Relaxed structures: Fm-3m CaF2(111) on I4/mmm K2MgH4(001)

6 cells of CaF2(111) on 5 of K2MgH4(001), with [10-1] along [010]; the film is strained by +3.9% and +0.0% in the plane and −1.8% along its normal. The learned potential PET-MAD placed the film on the substrate, for up to three pairs of terminations. DFT then relaxed up to 6 Å on each side of the interface, with the rest of the substrate held and the rest of the film rigid, and the same atoms of each slab alone.

The interface (36 Ca, 72 F, 60 H, 30 K and 15 Mg atoms), relaxed in r2SCAN+rVV10:
213
Lattice="3.9862 0 0 0 19.9309 0 0 0 50.4" pbc="T T F"
K 1.99 1.988 6.828
H 3.979 3.982 6.792
K 1.99 5.974 6.828
H 3.979 7.968 6.792
K 1.99 9.96 6.828
H 3.979 11.954 6.792
K 1.99 13.947 6.828
H 3.979 15.941 6.792
K 1.99 17.933 6.828
H 3.979 19.927 6.792
H 1.991 0.004 8.781
Mg 3.985 0 8.766
H 0.003 1.993 8.785
H 1.991 3.99 8.781
Mg 3.985 3.986 8.766
H 0.003 5.979 8.785
H 1.991 7.976 8.781
Mg 3.985 7.973 8.766
H 0.003 9.966 8.785
H 1.991 11.963 8.781
Mg 3.985 11.959 8.766
H 0.003 13.952 8.785
H 1.991 15.949 8.781
Mg 3.985 15.945 8.766
H 0.003 17.938 8.785
K 1.987 1.989 10.702
K 1.987 5.975 10.702
K 1.987 9.961 10.702
K 1.987 13.947 10.702
K 1.987 17.933 10.702
H 3.983 -0.001 10.77
H 3.983 3.985 10.77
H 3.983 7.971 10.77
H 3.983 11.957 10.77
H 3.983 15.944 10.77
K 0 0 13.521
H 1.993 1.993 13.472
K 0 3.986 13.521
H 1.993 5.979 13.472
K 0 7.972 13.521
H 1.993 9.965 13.472
K 0 11.959 13.521
H 1.993 13.952 13.472
K 0 15.945 13.521
H 1.993 17.938 13.472
H 1.993 0 15.47
H 0 1.993 15.47
Mg 1.993 1.993 15.47
H 1.993 3.986 15.47
H 0 5.979 15.47
Mg 1.993 5.979 15.47
H 1.993 7.972 15.47
H 0 9.965 15.47
Mg 1.993 9.965 15.47
H 1.993 11.959 15.47
H 0 13.952 15.47
Mg 1.993 13.952 15.47
H 1.993 15.945 15.47
H 0 17.938 15.47
Mg 1.993 17.938 15.47
K 0 0 17.419
K 0 3.986 17.419
K 0 7.972 17.419
K 0 11.959 17.419
K 0 15.945 17.419
H 1.993 1.993 17.469
H 1.993 5.979 17.469
H 1.993 9.965 17.469
H 1.993 13.952 17.469
H 1.993 17.938 17.469
H 0.017 0.021 20.209
K 1.994 2.004 20.247
H 3.97 4 20.18
K 1.987 5.982 20.215
H 0.006 7.969 20.159
K 1.997 9.959 20.208
H 3.982 11.945 20.159
K 1.984 13.956 20.229
H 3.976 15.96 20.19
K 1.998 17.956 20.261
H 0.001 9.945 22.143
H 1.988 11.934 22.149
Mg 0.021 0.033 22.218
H 2.019 0.029 22.204
H 0.001 2.037 22.201
H 1.967 4.018 22.18
Mg 3.965 4.019 22.181
H 3.98 6.002 22.155
Mg 0.009 7.973 22.154
H 2.004 7.974 22.162
Mg 3.982 11.935 22.153
H 3.981 13.926 22.158
H 1.978 15.944 22.174
Mg 3.974 15.941 22.192
H 0.001 17.956 22.224
K 2.004 6.017 24.089
K 1.945 9.939 24.075
K 2.046 13.893 24.084
H 0.122 0.089 24.208
K 2.006 2.065 24.151
H 3.866 4.092 24.207
H 0.073 7.971 24.214
H 3.966 11.883 24.164
H 3.925 15.884 24.163
K 1.937 17.943 24.169
F 1.064 3.074 26.636
F 2.843 6.492 26.619
F 1.02 9.933 26.63
F 2.858 13.307 26.669
F 2.827 19.738 26.737
F 1.03 16.58 26.757
Ca 0.875 7.67 27.317
Ca 0.895 0.931 27.447
Ca 2.996 4.272 27.352
Ca 2.984 11.053 27.387
Ca 0.908 14.368 27.477
Ca 2.969 17.612 27.551
F 0.92 5.398 28.108
F 2.95 8.785 28.108
F 2.975 2.071 28.184
F 0.929 12.135 28.171
F 2.955 15.417 28.252
F 0.908 18.705 28.279
F 2.931 4.366 29.688
F 0.94 7.686 29.658
F 2.934 11.017 29.699
F 0.953 1.048 29.759
F 0.946 14.336 29.77
F 2.925 17.652 29.821
Ca 0.942 5.471 30.446
Ca 2.93 8.783 30.448
Ca 2.937 2.162 30.488
Ca 0.945 12.105 30.491
Ca 2.932 15.43 30.539
Ca 0.941 18.772 30.544
F 0.941 3.27 31.239
F 2.933 6.579 31.221
F 0.941 9.885 31.225
F 2.936 13.2 31.251
F 0.937 16.531 31.269
F 2.938 19.876 31.263
F 2.934 2.186 32.818
F 0.941 5.508 32.818
F 2.934 8.83 32.818
F 0.941 12.152 32.818
F 2.934 15.473 32.818
F 0.941 18.795 32.818
Ca 0.94 3.284 33.57
Ca 2.933 6.606 33.57
Ca 0.94 9.928 33.57
Ca 2.933 13.249 33.57
Ca 0.94 16.571 33.57
Ca 2.933 19.893 33.57
F 0.94 1.06 34.321
F 2.933 4.381 34.321
F 0.94 7.703 34.321
F 2.933 11.025 34.321
F 0.94 14.347 34.321
F 2.933 17.669 34.321
F 0.941 3.293 35.896
F 2.934 6.615 35.896
F 0.941 9.937 35.896
F 2.934 13.259 35.896
F 0.941 16.581 35.896
F 2.934 19.902 35.896
Ca 0.94 1.069 36.648
Ca 2.933 4.391 36.648
Ca 0.94 7.713 36.648
Ca 2.933 11.035 36.648
Ca 0.94 14.357 36.648
Ca 2.933 17.678 36.648
F 2.933 2.167 37.399
F 0.94 5.489 37.399
F 2.933 8.81 37.399
F 0.94 12.132 37.399
F 2.933 15.454 37.399
F 0.94 18.776 37.399
F 0.942 1.103 38.975
F 2.935 4.425 38.975
F 0.942 7.747 38.975
F 2.935 11.069 38.975
F 0.942 14.39 38.975
F 2.935 17.712 38.975
Ca 2.93 2.206 39.731
Ca 0.937 5.528 39.731
Ca 2.93 8.85 39.731
Ca 0.937 12.171 39.731
Ca 2.93 15.493 39.731
Ca 0.937 18.815 39.731
F 0.943 3.309 40.488
F 2.936 6.631 40.488
F 0.943 9.953 40.488
F 2.936 13.275 40.488
F 0.943 16.597 40.488
F 2.936 19.918 40.488
F 2.938 2.248 42.032
F 0.945 5.57 42.032
F 2.938 8.892 42.032
F 0.945 12.214 42.032
F 2.938 15.535 42.032
F 0.945 18.857 42.032
Ca 2.936 0.023 42.797
Ca 0.943 3.345 42.797
Ca 2.936 6.667 42.797
Ca 0.943 9.989 42.797
Ca 2.936 13.311 42.797
Ca 0.943 16.632 42.797
F 0.946 1.142 43.573
F 2.939 4.464 43.573
F 0.946 7.786 43.573
F 2.939 11.108 43.573
F 0.946 14.43 43.573
F 2.939 17.751 43.573

The strained slab of Fm-3m CaF2(111) alone (36 Ca and 72 F atoms), relaxed in r2SCAN+rVV10:
108
Lattice="3.9862 0 0 0 19.9309 0 0 0 30.24" pbc="T T F"
F 0.945 3.213 6.658
F 2.934 6.535 6.656
F 0.942 9.857 6.657
F 2.936 13.178 6.657
F 0.942 16.5 6.658
F 2.935 19.823 6.658
Ca 0.94 1.007 7.433
Ca 2.93 4.329 7.433
Ca 0.938 7.65 7.433
Ca 2.929 10.973 7.431
Ca 0.939 14.294 7.433
Ca 2.931 17.615 7.433
F 2.936 2.106 8.198
F 0.94 5.427 8.198
F 2.933 8.748 8.197
F 0.942 12.07 8.197
F 2.933 15.392 8.197
F 0.94 18.713 8.198
F 0.941 1.044 9.741
F 2.931 4.367 9.74
F 0.938 7.688 9.742
F 2.934 11.01 9.742
F 0.939 14.332 9.741
F 2.932 17.652 9.741
Ca 2.93 2.147 10.499
Ca 0.936 5.469 10.499
Ca 2.93 8.79 10.499
Ca 0.938 12.112 10.499
Ca 2.93 15.433 10.5
Ca 0.938 18.756 10.499
F 0.937 3.249 11.254
F 2.931 6.571 11.255
F 0.939 9.893 11.255
F 2.93 13.215 11.255
F 0.939 16.537 11.255
F 2.931 19.858 11.255
F 2.93 2.187 12.829
F 0.937 5.509 12.829
F 2.93 8.831 12.829
F 0.937 12.152 12.829
F 2.93 15.474 12.829
F 0.937 18.796 12.829
Ca 0.936 3.285 13.581
Ca 2.929 6.606 13.581
Ca 0.936 9.928 13.581
Ca 2.929 13.25 13.581
Ca 0.936 16.572 13.581
Ca 2.929 19.894 13.581
F 0.937 1.06 14.333
F 2.93 4.382 14.333
F 0.937 7.704 14.333
F 2.93 11.026 14.333
F 0.937 14.348 14.333
F 2.93 17.669 14.333
F 0.937 3.294 15.908
F 2.93 6.616 15.908
F 0.937 9.938 15.908
F 2.93 13.26 15.908
F 0.937 16.581 15.908
F 2.93 19.903 15.908
Ca 0.936 1.07 16.66
Ca 2.929 4.392 16.66
Ca 0.936 7.714 16.66
Ca 2.929 11.036 16.66
Ca 0.936 14.357 16.66
Ca 2.929 17.679 16.66
F 2.93 2.168 17.411
F 0.937 5.489 17.411
F 2.93 8.811 17.411
F 0.937 12.133 17.411
F 2.93 15.455 17.411
F 0.937 18.777 17.411
F 0.938 1.104 18.987
F 2.931 4.426 18.987
F 0.938 7.748 18.987
F 2.931 11.07 18.987
F 0.938 14.391 18.987
F 2.931 17.713 18.987
Ca 2.927 2.207 19.743
Ca 0.934 5.529 19.743
Ca 2.927 8.851 19.743
Ca 0.934 12.172 19.743
Ca 2.927 15.494 19.743
Ca 0.934 18.816 19.743
F 0.939 3.31 20.499
F 2.932 6.632 20.499
F 0.939 9.954 20.499
F 2.932 13.276 20.499
F 0.939 16.598 20.499
F 2.932 19.919 20.499
F 2.934 2.249 22.044
F 0.941 5.571 22.044
F 2.934 8.893 22.044
F 0.941 12.214 22.044
F 2.934 15.536 22.044
F 0.941 18.858 22.044
Ca 2.932 0.024 22.809
Ca 0.939 3.346 22.809
Ca 2.932 6.668 22.809
Ca 0.939 9.99 22.809
Ca 2.932 13.311 22.809
Ca 0.939 16.633 22.809
F 0.942 1.143 23.584
F 2.935 4.465 23.584
F 0.942 7.787 23.584
F 2.935 11.109 23.584
F 0.942 14.43 23.584
F 2.935 17.752 23.584
